Relaxed structures: Pmc21 AlInN2(100) [wurtzite (11-20)] on P21/c La2Si2O7(001)

3 cells of AlInN2(100) on 2 of La2Si2O7(001), with [001] along [100]; the film is strained by +1.2% and +1.1% in the plane and −0.7% along its normal. The learned potential PET-MAD placed the film on the substrate, for up to three pairs of terminations. DFT then relaxed up to 6 Å on each side of the interface, with the rest of the substrate held and the rest of the film rigid, and the same atoms of each slab alone.

The strained slab of Pmc21 AlInN2(100) [wurtzite (11-20)] alone (36 Al, 36 In and 72 N atoms), relaxed in r2SCAN+rVV10:
144
Lattice="5.4243 0 0 0 17.4915 0 0 0 32" pbc="T T F"
N 1.356 5.374 7.05
N 4.068 9.651 7.05
N 1.356 11.204 7.05
N 4.068 3.82 7.05
N 4.068 15.481 7.05
N 1.356 17.035 7.05
Al 2.312 3.888 7.354
Al 5.024 5.306 7.353
Al 2.312 9.718 7.353
Al 5.024 11.137 7.353
Al 2.312 15.549 7.354
Al 5.024 16.967 7.353
In 2.209 0.7 8.612
In 4.921 2.664 8.612
In 2.209 6.53 8.611
In 4.921 8.495 8.612
In 2.209 12.36 8.611
In 4.921 14.325 8.612
N 4.398 0.583 8.732
N 1.686 2.781 8.732
N 4.398 6.413 8.731
N 1.686 8.611 8.732
N 4.398 12.244 8.731
N 1.686 14.441 8.732
N 4.143 3.803 10.314
N 1.432 5.392 10.315
N 4.143 9.633 10.314
N 1.432 11.223 10.315
N 4.142 15.463 10.314
N 1.431 17.054 10.315
Al 2.243 3.679 10.36
Al 4.956 5.515 10.359
Al 2.243 9.509 10.36
Al 4.956 11.346 10.359
Al 2.243 15.341 10.36
Al 4.955 17.176 10.359
N 4.431 0.591 11.959
In 2.237 0.671 11.96
In 4.948 2.694 11.96
N 1.714 2.772 11.961
N 4.431 6.422 11.959
In 2.237 6.502 11.96
In 4.948 8.524 11.96
N 1.714 8.603 11.961
In 2.237 12.332 11.96
N 4.431 12.252 11.959
N 1.714 14.433 11.961
In 4.948 14.355 11.96
Al 2.238 3.665 13.593
N 4.131 3.811 13.592
N 1.422 5.385 13.593
Al 4.953 5.529 13.593
Al 2.238 9.495 13.593
N 4.131 9.642 13.592
N 1.422 11.215 13.593
Al 4.953 11.36 13.593
Al 2.238 15.326 13.593
N 4.131 15.472 13.592
N 1.422 17.046 13.593
Al 4.953 17.19 13.593
N 4.431 0.591 15.225
In 2.237 0.671 15.225
In 4.948 2.694 15.225
N 1.714 2.772 15.226
N 4.431 6.422 15.225
In 2.237 6.502 15.225
In 4.948 8.524 15.225
N 1.714 8.603 15.226
In 2.237 12.332 15.225
N 4.431 12.252 15.225
N 1.714 14.433 15.226
In 4.948 14.355 15.225
Al 2.238 3.665 16.858
N 4.131 3.811 16.858
N 1.422 5.385 16.858
Al 4.953 5.529 16.858
Al 2.238 9.495 16.858
N 4.131 9.642 16.858
N 1.422 11.215 16.858
Al 4.953 11.36 16.858
Al 2.238 15.326 16.858
N 4.131 15.472 16.858
N 1.422 17.046 16.858
Al 4.953 17.19 16.858
N 4.431 0.591 18.49
In 2.237 0.671 18.491
In 4.948 2.694 18.491
N 1.714 2.772 18.492
N 4.431 6.422 18.49
In 2.237 6.502 18.491
In 4.948 8.524 18.491
N 1.714 8.603 18.492
In 2.237 12.332 18.491
N 4.431 12.252 18.49
N 1.714 14.433 18.492
In 4.948 14.355 18.491
Al 2.238 3.665 20.124
N 4.131 3.811 20.123
N 1.422 5.385 20.124
Al 4.953 5.529 20.124
Al 2.238 9.495 20.124
N 4.131 9.642 20.123
N 1.422 11.215 20.124
Al 4.953 11.36 20.124
Al 2.238 15.326 20.124
N 4.131 15.472 20.123
N 1.422 17.046 20.124
Al 4.953 17.19 20.124
N 4.42 0.58 21.744
In 2.222 0.669 21.75
In 4.932 2.696 21.749
N 1.705 2.786 21.746
N 4.42 6.41 21.744
In 2.222 6.5 21.75
In 4.932 8.527 21.749
N 1.705 8.616 21.746
N 4.42 12.241 21.744
In 2.222 12.33 21.75
N 1.705 14.447 21.746
In 4.932 14.357 21.749
Al 2.216 3.663 23.405
N 4.11 3.828 23.423
N 1.399 5.371 23.424
Al 4.929 5.535 23.406
Al 2.216 9.494 23.405
N 4.11 9.659 23.423
N 1.399 11.201 23.424
Al 4.929 11.365 23.406
Al 2.216 15.325 23.405
N 4.11 15.489 23.423
N 1.399 17.032 23.424
Al 4.929 17.196 23.406
N 4.359 0.619 24.937
In 2.304 0.777 24.898
In 5.017 2.592 24.895
N 1.647 2.751 24.939
N 4.359 6.449 24.937
In 2.304 6.608 24.898
In 5.017 8.422 24.895
N 1.647 8.582 24.939
N 4.359 12.28 24.937
In 2.304 12.438 24.898
In 5.017 14.253 24.895
N 1.647 14.412 24.939

The interface (36 Al, 36 In, 24 La, 72 N, 84 O and 24 Si atoms), relaxed in r2SCAN+rVV10:
276
Lattice="5.4243 0 0 0 17.4915 0 0 0 53.76" pbc="T T F"
O 5.419 4.089 6.993
O 5.419 12.835 6.993
O 2.74 3.845 7.162
La 1.495 5.597 7.243
O 2.74 12.591 7.162
La 1.495 14.343 7.243
Si 4.106 4.247 7.891
Si 4.106 12.992 7.891
O 3.914 5.895 8.128
O 3.914 14.64 8.128
O 4.29 3.49 9.325
O 1.218 6.728 9.29
O 4.29 12.236 9.325
O 1.218 15.474 9.29
La 4.183 7.782 9.526
La 4.183 16.528 9.526
O 0.071 1.001 9.579
O 0.071 9.747 9.579
O 3.008 1.152 9.913
O 3.008 9.898 9.913
Si 4.346 2.062 10.097
Si 4.346 10.808 10.097
Si 1.401 6.577 10.896
Si 1.401 15.323 10.896
O 1.389 5.036 11.369
O 2.753 7.328 11.387
O 1.389 13.782 11.369
O 2.753 16.073 11.387
O 0.139 7.409 11.531
O 0.139 16.154 11.531
La 1.412 0.993 11.64
La 1.412 9.739 11.64
O 4.686 2.287 11.673
O 4.686 11.032 11.673
O 1.965 2.873 12.81
O 1.965 11.619 12.81
Si 1.575 4.435 12.874
Si 1.575 13.181 12.874
La 4.201 7.076 13.561
La 4.201 15.822 13.561
O 2.808 5.109 13.688
O 2.808 13.854 13.688
O 0.219 4.668 13.754
O 0.219 13.414 13.754
O 2.728 0.295 13.851
O 0.138 0.736 13.917
O 2.728 9.041 13.851
O 0.138 9.482 13.917
La 4.169 2.703 14.045
La 4.169 11.449 14.045
Si 1.371 0.062 14.732
Si 1.371 8.808 14.732
O 0.981 7.246 14.795
O 0.981 15.992 14.795
La 1.494 5.317 15.915
O 3.78 6.428 15.86
La 1.494 14.063 15.915
O 3.78 15.173 15.86
O 2.77 3.097 16.051
O 2.77 11.843 16.051
O 1.542 0.685 16.225
O 1.542 9.431 16.225
O 0.181 3.019 16.307
O 0.181 11.764 16.307
Si 1.545 2.225 16.731
Si 1.545 10.971 16.731
Si 4.066 6.52 17.443
Si 4.066 15.266 17.443
O 0.006 5.727 17.867
O 4.07 8.061 17.949
O 0.006 14.473 17.867
O 4.07 16.806 17.949
O 2.841 5.648 18.123
O 2.841 14.394 18.123
O 1.832 2.318 18.314
La 4.117 3.428 18.259
O 1.832 11.064 18.314
La 4.117 12.174 18.259
O 4.63 1.5 19.379
Si 4.24 8.684 19.442
O 4.63 10.246 19.379
Si 4.24 17.43 19.442
La 1.442 6.043 20.129
La 1.442 14.788 20.129
O 0.049 8.01 20.257
O 2.884 8.451 20.323
O 0.049 16.756 20.257
O 2.884 17.197 20.323
O 5.393 4.078 20.42
O 5.393 12.824 20.42
O 2.803 3.637 20.486
O 2.803 12.383 20.486
La 1.41 1.67 20.613
La 1.41 10.415 20.613
Si 4.037 4.314 21.3
Si 4.032 13.083 21.295
O 3.605 14.634 21.345
O 3.588 5.854 21.367
O 0.825 6.559 22.368
La 4.106 7.811 22.446
O 0.143 1.317 22.642
O 0.05 10.106 22.559
La 4.194 16.498 22.62
O 4.25 3.693 22.805
O 2.849 10.185 22.786
O 4.215 12.481 22.813
O 0.782 15.064 22.806
O 2.954 1.371 22.934
Si 4.227 10.919 23.218
Si 4.335 2.154 23.303
Si 1.111 6.803 23.927
O 2.466 7.666 24.161
Si 1.155 15.502 24.331
O 2.585 16.276 24.39
O 5.423 7.863 24.47
O 1.009 5.351 24.654
La 1.425 9.731 24.658
O 0.11 16.712 24.698
La 1.556 1.062 24.824
O 4.506 10.667 24.803
O 4.648 2.084 24.895
O 0.97 14.318 25.501
O 2.126 11.981 25.63
O 3.391 5.645 25.843
O 1.995 3.352 25.941
Si 1.953 5.001 25.95
La 4.667 3.947 26.359
Si 1.691 13.295 26.522
La 4.205 11.779 26.754
O 0.968 5.519 27.164
O 3.042 13.855 27.263
O 0.818 12.468 27.688
N 0.31 9.434 28.519
N 3.054 10.789 28.63
Al 3.728 14.966 28.599
N 0.13 15.088 28.616
N 2.877 16.609 28.568
N 0.262 3.25 28.698
N 3.098 4.681 28.721
Al 1.267 4.859 28.786
Al 1.227 11.023 28.824
Al 1.13 16.528 28.939
Al 4.01 9.295 29.011
Al 3.997 3.274 29.302
In 1.146 8.096 30.077
In 3.814 0.07 30.196
In 3.896 6.031 30.174
In 1.038 13.925 30.163
In 1.161 2.14 30.275
N 0.677 5.962 30.261
N 3.351 8.136 30.282
In 3.838 11.97 30.338
N 3.247 14.015 30.278
N 0.561 0.093 30.37
N 0.606 11.816 30.414
N 3.308 2.155 30.529
N 0.346 3.349 31.914
N 3.081 4.914 31.895
Al 1.174 5.062 31.92
N 0.36 9.127 31.864
N 3.056 10.709 31.907
Al 3.831 14.852 31.924
N 0.305 14.975 31.932
N 3.021 16.549 31.941
Al 3.877 3.187 32.039
Al 3.883 9.005 31.961
Al 1.148 10.864 31.958
Al 1.13 16.675 31.968
N 0.623 0.1 33.562
In 3.854 0.18 33.563
In 1.14 2.202 33.563
N 3.331 2.281 33.564
N 0.623 5.93 33.562
In 3.854 6.01 33.563
In 1.14 8.033 33.563
N 3.331 8.111 33.564
N 0.623 11.761 33.562
In 3.854 11.841 33.563
In 1.14 13.863 33.563
N 3.331 13.942 33.564
Al 3.855 3.173 35.196
N 0.324 3.32 35.196
N 3.039 4.893 35.196
Al 1.145 5.038 35.196
Al 3.855 9.004 35.196
N 0.324 9.15 35.196
N 3.039 10.724 35.196
Al 1.145 10.868 35.196
Al 3.855 14.834 35.196
N 0.324 14.981 35.196
N 3.039 16.554 35.196
Al 1.145 16.699 35.196
N 0.623 0.1 36.828
In 3.854 0.18 36.828
In 1.14 2.202 36.829
N 3.331 2.281 36.83
N 0.623 5.93 36.828
In 3.854 6.01 36.828
In 1.14 8.033 36.829
N 3.331 8.111 36.83
N 0.623 11.761 36.828
In 3.854 11.841 36.828
In 1.14 13.863 36.829
N 3.331 13.942 36.83
Al 3.855 3.173 38.461
N 0.324 3.32 38.461
N 3.039 4.893 38.462
Al 1.145 5.038 38.461
Al 3.855 9.004 38.461
N 0.324 9.15 38.461
N 3.039 10.724 38.462
Al 1.145 10.868 38.461
Al 3.855 14.834 38.461
N 0.324 14.981 38.461
N 3.039 16.554 38.462
Al 1.145 16.699 38.461
N 0.623 0.1 40.093
In 3.854 0.18 40.094
In 1.14 2.202 40.094
N 3.331 2.281 40.095
N 0.623 5.93 40.093
In 3.854 6.01 40.094
In 1.14 8.033 40.094
N 3.331 8.111 40.095
N 0.623 11.761 40.093
In 3.854 11.841 40.094
In 1.14 13.863 40.094
N 3.331 13.942 40.095
Al 3.855 3.173 41.727
N 0.324 3.32 41.727
N 3.039 4.893 41.727
Al 1.145 5.038 41.727
Al 3.855 9.004 41.727
N 0.324 9.15 41.727
N 3.039 10.724 41.727
Al 1.145 10.868 41.727
Al 3.855 14.834 41.727
N 0.324 14.981 41.727
N 3.039 16.554 41.727
Al 1.145 16.699 41.727
N 0.612 0.088 43.347
N 3.322 2.294 43.349
N 0.612 5.918 43.347
N 3.322 8.125 43.349
N 0.612 11.749 43.347
N 3.322 13.955 43.349
In 3.839 0.177 43.353
In 1.125 2.204 43.353
In 3.839 6.008 43.353
In 1.125 8.035 43.353
In 3.839 11.838 43.353
In 1.125 13.866 43.353
Al 3.832 3.172 45.008
N 0.302 3.336 45.026
N 3.016 4.879 45.028
Al 1.121 5.043 45.009
Al 3.832 9.002 45.008
N 0.302 9.167 45.026
N 3.016 10.71 45.028
Al 1.121 10.874 45.009
Al 3.832 14.833 45.008
N 0.302 14.997 45.026
N 3.016 16.54 45.028
Al 1.121 16.704 45.009
N 0.551 0.127 46.54
In 3.92 0.286 46.501
In 1.209 2.1 46.498
N 3.264 2.26 46.542
N 0.551 5.958 46.54
In 3.92 6.116 46.501
In 1.209 7.93 46.498
N 3.264 8.09 46.542
N 0.551 11.788 46.54
In 3.92 11.947 46.501
In 1.209 13.761 46.498
N 3.264 13.921 46.542

The interface (36 Al, 36 In, 24 La, 72 N, 84 O and 24 Si atoms), relaxed in r2SCAN+rVV10:
276
Lattice="5.4243 0 0 0 17.4915 0 0 0 53.76" pbc="T T F"
O 3.498 3.251 7.242
O 3.498 11.997 7.242
La 1.684 2.153 7.78
La 1.684 10.898 7.78
O 0.544 3.92 7.866
O 0.544 12.666 7.866
Si 4.408 4.219 8.185
O 4.05 5.777 8.22
Si 4.408 12.964 8.185
O 4.05 14.523 8.22
O 1.246 6.981 9.391
O 1.246 15.727 9.391
O 0.098 1.232 9.454
La 4.316 7.543 9.477
O 0.098 9.978 9.454
La 4.316 16.289 9.477
O 2.94 1.236 9.688
O 4.152 3.617 9.729
O 2.94 9.982 9.688
O 4.152 12.363 9.729
Si 4.285 2.062 10.154
Si 4.285 10.808 10.154
Si 1.471 6.635 10.933
Si 1.471 15.381 10.933
O 1.414 5.079 11.404
O 2.853 7.35 11.437
O 1.414 13.825 11.404
O 2.853 16.096 11.437
La 1.464 0.928 11.702
O 4.529 1.913 11.74
O 0.222 7.448 11.659
La 1.464 9.674 11.702
O 4.529 10.659 11.74
O 0.222 16.194 11.659
O 1.965 2.873 12.832
O 1.965 11.619 12.832
Si 1.575 4.435 12.895
Si 1.575 13.181 12.895
La 4.201 7.076 13.582
La 4.201 15.822 13.582
O 2.808 5.109 13.709
O 2.808 13.854 13.709
O 0.219 4.668 13.776
O 0.219 13.414 13.776
O 2.728 0.295 13.873
O 0.138 0.736 13.939
O 2.728 9.041 13.873
O 0.138 9.482 13.939
La 4.169 2.703 14.066
La 4.169 11.449 14.066
Si 1.371 0.062 14.753
O 0.981 7.246 14.817
Si 1.371 8.808 14.753
O 0.981 15.992 14.817
La 1.494 5.317 15.937
O 3.78 6.428 15.881
La 1.494 14.063 15.937
O 3.78 15.173 15.881
O 2.77 3.097 16.072
O 2.77 11.843 16.072
O 1.542 0.685 16.246
O 1.542 9.431 16.246
O 0.181 3.019 16.328
O 0.181 11.764 16.328
Si 1.545 2.225 16.753
Si 1.545 10.971 16.753
Si 4.066 6.52 17.464
Si 4.066 15.266 17.464
O 0.006 5.727 17.888
O 0.006 14.473 17.888
O 4.07 8.061 17.97
O 4.07 16.806 17.97
O 2.841 5.648 18.144
O 2.841 14.394 18.144
O 1.832 2.318 18.335
La 4.117 3.428 18.28
O 1.832 11.064 18.335
La 4.117 12.174 18.28
O 4.63 1.5 19.4
O 4.63 10.246 19.4
Si 4.24 8.684 19.464
Si 4.24 17.43 19.464
La 1.442 6.043 20.151
La 1.442 14.788 20.151
O 0.049 8.01 20.278
O 2.884 8.451 20.344
O 0.049 16.756 20.278
O 2.884 17.197 20.344
O 5.393 4.078 20.441
O 5.393 12.824 20.441
O 2.803 3.637 20.507
O 2.803 12.383 20.507
La 1.41 1.67 20.634
La 1.41 10.415 20.634
Si 4.037 13.057 21.327
Si 4.04 4.269 21.359
O 3.675 14.626 21.367
O 3.693 5.841 21.468
O 1.185 6.944 22.408
La 4.055 7.878 22.464
O 5.362 10.061 22.534
O 1.069 15.387 22.512
La 4.239 16.568 22.488
O 2.829 1.31 22.622
O 0.042 1.281 22.78
O 4.18 12.456 22.844
O 4.176 3.608 22.854
O 2.765 10.169 22.853
Si 4.124 2.048 23.348
Si 4.16 10.894 23.313
Si 1.231 6.802 23.997
Si 1.447 15.361 24.074
O 2.96 15.82 24.416
O 1.743 5.331 24.487
O 5.225 7.317 24.564
O 2.413 7.771 24.616
La 1.57 1.122 24.817
La 1.269 9.945 24.816
O 4.52 10.6 24.846
O 1.017 13.952 24.799
O 0.405 16.439 24.78
O 3.822 1.598 24.866
O 0.547 3.065 25.174
Si 1.205 4.37 25.747
O 2.225 11.761 25.652
La 3.583 6.281 26.186
Si 1.566 13.096 26.152
La 4.577 14.978 26.295
O 2.632 4.079 26.478
O 0.308 5.466 26.578
O 0.148 12.925 26.918
O 2.484 14.235 26.891
In 5.059 11.626 28.528
N 2.823 0.001 28.591
In 2.546 3.825 28.605
N 3.197 5.94 28.628
N 0.278 9.575 28.556
N 0.034 15.492 28.581
In 2.35 9.765 28.726
N 2.985 11.709 28.746
In 2.152 15.464 28.673
In 4.901 0.04 28.761
N 0.472 3.631 28.847
In 5.33 5.601 28.767
Al 5.187 8.677 30.149
Al 2.388 0.934 30.198
N 3.302 2.605 30.185
Al 2.538 6.804 30.19
N 0.639 6.982 30.184
N 3.296 8.522 30.179
Al 2.378 12.618 30.229
N 0.481 12.822 30.151
N 3.147 14.352 30.187
Al 5.031 14.495 30.195
N 0.509 1.06 30.255
Al 5.198 2.798 30.299
In 2.448 3.787 31.819
In 5.179 5.841 31.841
N 0.238 9.542 31.844
In 2.438 9.633 31.849
In 5.126 11.672 31.81
N 0.188 15.355 31.844
N 2.917 0.071 31.862
N 0.255 3.716 31.919
N 2.982 5.909 31.856
N 2.927 11.752 31.886
In 2.382 15.446 31.866
In 5.099 17.452 31.907
Al 2.41 0.962 33.487
N 0.517 1.109 33.487
N 3.226 2.682 33.487
Al 5.12 2.827 33.487
Al 2.41 6.793 33.487
N 0.517 6.939 33.487
N 3.226 8.513 33.487
Al 5.12 8.657 33.487
Al 2.41 12.623 33.487
N 0.517 12.77 33.487
N 3.226 14.343 33.487
Al 5.12 14.488 33.487
N 2.934 0.07 35.121
N 0.218 3.72 35.119
In 2.411 3.799 35.12
In 5.125 5.822 35.12
N 2.934 5.901 35.121
N 0.218 9.55 35.119
In 2.411 9.63 35.12
N 2.934 11.731 35.121
In 5.125 11.652 35.12
N 0.218 15.38 35.119
In 2.411 15.46 35.12
In 5.125 17.483 35.12
Al 2.41 0.962 36.753
N 0.517 1.109 36.752
N 3.226 2.682 36.753
Al 5.12 2.827 36.753
Al 2.41 6.793 36.753
N 0.517 6.939 36.752
N 3.226 8.513 36.753
Al 5.12 8.657 36.753
Al 2.41 12.623 36.753
N 0.517 12.77 36.752
N 3.226 14.343 36.753
Al 5.12 14.488 36.753
N 2.934 0.07 38.386
N 0.218 3.72 38.385
In 2.411 3.799 38.385
In 5.125 5.822 38.385
N 2.934 5.901 38.386
N 0.218 9.55 38.385
In 2.411 9.63 38.385
N 2.934 11.731 38.386
In 5.125 11.652 38.385
N 0.218 15.38 38.385
In 2.411 15.46 38.385
In 5.125 17.483 38.385
Al 2.41 0.962 40.018
N 0.517 1.109 40.018
N 3.226 2.682 40.018
Al 5.12 2.827 40.018
Al 2.41 6.793 40.018
N 0.517 6.939 40.018
N 3.226 8.513 40.018
Al 5.12 8.657 40.018
Al 2.41 12.623 40.018
N 0.517 12.77 40.018
N 3.226 14.343 40.018
Al 5.12 14.488 40.018
N 2.934 0.07 41.652
N 0.218 3.72 41.65
In 2.411 3.799 41.651
In 5.125 5.822 41.651
N 2.934 5.901 41.652
N 0.218 9.55 41.65
In 2.411 9.63 41.651
N 2.934 11.731 41.652
In 5.125 11.652 41.651
N 0.218 15.38 41.65
In 2.411 15.46 41.651
In 5.125 17.483 41.651
Al 2.403 0.976 43.247
Al 5.114 2.816 43.247
Al 2.403 6.807 43.247
Al 5.114 8.646 43.247
Al 2.403 12.637 43.247
Al 5.114 14.477 43.247
N 0.503 1.099 43.294
N 3.214 2.694 43.295
N 0.503 6.93 43.294
N 3.214 8.524 43.295
N 0.503 12.76 43.294
N 3.214 14.355 43.295
N 2.969 0.074 44.875
N 0.255 3.719 44.874
N 2.969 5.905 44.875
N 0.255 9.549 44.874
N 2.969 11.736 44.875
N 0.255 15.38 44.874
In 2.445 3.83 44.998
In 5.157 5.794 44.999
In 2.445 9.661 44.998
In 5.157 11.624 44.999
In 2.445 15.491 44.998
In 5.157 17.455 44.999
Al 2.347 1.188 46.243
Al 5.058 2.606 46.242
Al 2.347 7.018 46.243
Al 5.058 8.437 46.242
Al 2.347 12.849 46.243
Al 5.058 14.267 46.242
N 0.592 1.124 46.547
N 3.303 2.671 46.548
N 0.592 6.954 46.547
N 3.303 8.502 46.548
N 0.592 12.785 46.547
N 3.303 14.332 46.548

The strained slab of Pmc21 AlInN2(100) [wurtzite (11-20)] alone (36 Al, 36 In and 72 N atoms), relaxed in r2SCAN+rVV10:
144
Lattice="5.4243 0 0 0 17.4915 0 0 0 32" pbc="T T F"
N 2.991 0.036 7.066
N 0.279 3.756 7.065
In 2.343 3.887 7.08
In 5.055 5.736 7.082
N 2.991 5.867 7.066
N 0.279 9.587 7.065
In 2.343 9.717 7.08
In 5.056 11.567 7.081
N 2.991 11.697 7.066
N 0.279 15.417 7.065
In 2.343 15.548 7.08
In 5.055 17.397 7.082
Al 2.428 0.956 8.593
N 0.534 1.131 8.573
N 3.246 2.663 8.573
Al 5.14 2.837 8.593
Al 2.428 6.787 8.593
N 0.535 6.961 8.573
N 3.247 8.493 8.573
Al 5.14 8.668 8.593
Al 2.428 12.617 8.593
N 0.534 12.793 8.573
N 3.246 14.323 8.573
Al 5.139 14.498 8.593
In 5.13 -0.001 10.238
In 2.417 3.796 10.237
In 5.13 5.829 10.238
In 2.417 9.627 10.237
In 5.13 11.66 10.238
In 2.417 15.457 10.237
N 2.934 0.085 10.263
N 0.22 3.709 10.262
N 2.933 5.915 10.263
N 0.221 9.54 10.262
N 2.934 11.746 10.263
N 0.221 15.37 10.262
Al 2.402 0.965 11.876
N 0.509 1.112 11.876
N 3.218 2.685 11.877
Al 5.112 2.83 11.877
Al 2.402 6.796 11.876
N 0.509 6.942 11.876
N 3.218 8.516 11.877
Al 5.112 8.66 11.877
Al 2.402 12.626 11.876
N 0.509 12.773 11.876
N 3.218 14.346 11.877
Al 5.112 14.491 11.877
N 2.926 0.073 13.51
N 0.21 3.722 13.508
In 2.403 3.802 13.509
In 5.117 5.825 13.509
N 2.926 5.904 13.51
N 0.21 9.553 13.508
In 2.403 9.633 13.509
N 2.926 11.734 13.51
In 5.117 11.655 13.509
N 0.21 15.383 13.508
In 2.403 15.463 13.509
In 5.117 17.486 13.509
Al 2.402 0.965 15.142
N 0.509 1.112 15.142
N 3.218 2.685 15.142
Al 5.112 2.83 15.142
Al 2.402 6.796 15.142
N 0.509 6.942 15.142
N 3.218 8.516 15.142
Al 5.112 8.66 15.142
Al 2.402 12.626 15.142
N 0.509 12.773 15.142
N 3.218 14.346 15.142
Al 5.112 14.491 15.142
N 2.926 0.073 16.776
N 0.21 3.722 16.774
In 2.403 3.802 16.775
In 5.117 5.825 16.775
N 2.926 5.904 16.776
N 0.21 9.553 16.774
In 2.403 9.633 16.775
N 2.926 11.734 16.776
In 5.117 11.655 16.775
N 0.21 15.383 16.774
In 2.403 15.463 16.775
In 5.117 17.486 16.775
Al 2.402 0.965 18.407
N 0.509 1.112 18.407
N 3.218 2.685 18.408
Al 5.112 2.83 18.407
Al 2.402 6.796 18.407
N 0.509 6.942 18.407
N 3.218 8.516 18.408
Al 5.112 8.66 18.407
Al 2.402 12.626 18.407
N 0.509 12.773 18.407
N 3.218 14.346 18.408
Al 5.112 14.491 18.407
N 2.926 0.073 20.041
N 0.21 3.722 20.039
In 2.403 3.802 20.04
In 5.117 5.825 20.04
N 2.926 5.904 20.041
N 0.21 9.553 20.039
In 2.403 9.633 20.04
N 2.926 11.734 20.041
In 5.117 11.655 20.04
N 0.21 15.383 20.039
In 2.403 15.463 20.04
In 5.117 17.486 20.04
Al 2.395 0.979 21.636
Al 5.106 2.819 21.636
Al 2.395 6.81 21.636
Al 5.106 8.649 21.636
Al 2.395 12.64 21.636
Al 5.106 14.48 21.636
N 0.495 1.102 21.683
N 3.206 2.697 21.684
N 0.495 6.933 21.683
N 3.206 8.527 21.684
N 0.495 12.763 21.683
N 3.206 14.358 21.684
N 2.961 0.077 23.265
N 0.247 3.722 23.263
N 2.961 5.908 23.265
N 0.247 9.552 23.263
N 2.961 11.739 23.265
N 0.247 15.383 23.263
In 2.437 3.833 23.388
In 5.149 5.797 23.388
In 2.437 9.664 23.388
In 5.149 11.627 23.388
In 2.437 15.494 23.388
In 5.149 17.458 23.388
Al 2.339 1.191 24.633
Al 5.05 2.609 24.631
Al 2.339 7.021 24.633
Al 5.05 8.44 24.631
Al 2.339 12.852 24.633
Al 5.05 14.27 24.631
N 0.584 1.127 24.936
N 3.296 2.674 24.938
N 0.584 6.957 24.936
N 3.296 8.505 24.938
N 0.584 12.788 24.936
N 3.296 14.335 24.938
